Relaxed surfaces of Rh2CdGe (Fm-3m)

Miller indices refer to the conventional cell with roughly a = 6.2 Å. A slab's termination, or an adsorbate's site, needn't be the most stable one. Unless it was free, the lattice is the bulk crystal's, which may come from another functional.

A (110) slab (4 Cd, 4 Ge and 8 Rh atoms), relaxed in RPBE:
16
Lattice="4.4753 0 0 0 6.3291 0 0 0 21.093" pbc="T T F"
Cd 0 0 6.662
Rh 2.238 1.622 7.345
Ge 0 3.165 7.289
Rh 2.238 4.707 7.345
Ge 2.238 0 9.318
Rh 0 1.54 9.374
Rh 0 4.789 9.374
Cd 2.238 3.165 9.525
Cd 0 0 11.568
Rh 2.238 1.625 11.719
Rh 2.238 4.704 11.719
Ge 0 3.165 11.775
Rh 0 1.542 13.748
Rh 0 4.787 13.748
Ge 2.238 0 13.804
Cd 2.238 3.165 14.431

A (110) slab with H added as an adsorbate (8 Cd, 8 Ge, 1 H and 16 Rh atoms), relaxed in RPBE with the first 16 atoms held:
33
Lattice="4.4753 6.3291 0 -4.4753 6.3291 0 0 0 21.093" pbc="T T F"
Cd 0 0 5.412
Cd 0 6.329 5.412
Ge 0 3.165 6.039
Ge 0 9.494 6.039
Rh -2.238 4.707 6.095
Rh 2.238 4.707 6.095
Rh -2.238 7.951 6.095
Rh 2.238 7.951 6.095
Rh 0 1.54 8.124
Rh 0 4.789 8.124
Ge -2.238 6.329 8.068
Ge 2.238 6.329 8.068
Rh 0 7.869 8.124
Rh 0 11.118 8.124
Cd -2.238 3.165 8.275
Cd 2.238 3.165 8.275
Cd 0 0.037 10.325
Cd 0 6.292 10.325
Ge 0 3.165 10.473
Rh -2.261 4.707 10.466
Rh 2.261 4.707 10.466
Rh -2.214 7.952 10.466
Rh 2.214 7.952 10.466
Ge 0 9.494 10.574
Rh 0 1.655 12.525
Rh 0 4.674 12.525
Rh 0 7.771 12.519
Rh 0 11.216 12.519
Ge -2.238 6.329 12.582
Ge 2.238 6.329 12.582
Cd -2.124 9.494 13.18
Cd 2.124 9.494 13.18
H 0 3.165 13.539

A (110) slab with H added as an adsorbate (8 Cd, 8 Ge, 1 H and 16 Rh atoms), relaxed in RPBE with the first 16 atoms held:
33
Lattice="4.4753 6.3291 0 -4.4753 6.3291 0 0 0 21.093" pbc="T T F"
Cd 0 0 5.412
Cd 0 6.329 5.412
Ge 0 3.165 6.039
Ge 0 9.494 6.039
Rh -2.238 4.707 6.095
Rh 2.238 4.707 6.095
Rh -2.238 7.951 6.095
Rh 2.238 7.951 6.095
Rh 0 1.54 8.124
Rh 0 4.789 8.124
Ge -2.238 6.329 8.068
Ge 2.238 6.329 8.068
Rh 0 7.869 8.124
Rh 0 11.118 8.124
Cd -2.238 3.165 8.275
Cd 2.238 3.165 8.275
Cd 0 0.123 10.328
Rh -2.198 4.901 10.348
Rh 2.196 4.905 10.344
Cd -0.003 6.479 10.355
Ge 0 3.266 10.548
Ge 0 9.61 10.542
Rh -2.244 8.172 10.618
Rh 2.239 8.168 10.614
Rh -0.007 11.207 12.46
Rh -0.005 1.624 12.553
Rh 0 4.899 12.582
Ge -2.26 6.411 12.57
Ge 2.25 6.411 12.569
Rh -0.002 7.99 12.564
Cd -2.24 3.311 13.224
Cd 2.235 3.307 13.23
H -0.003 4.772 14.178
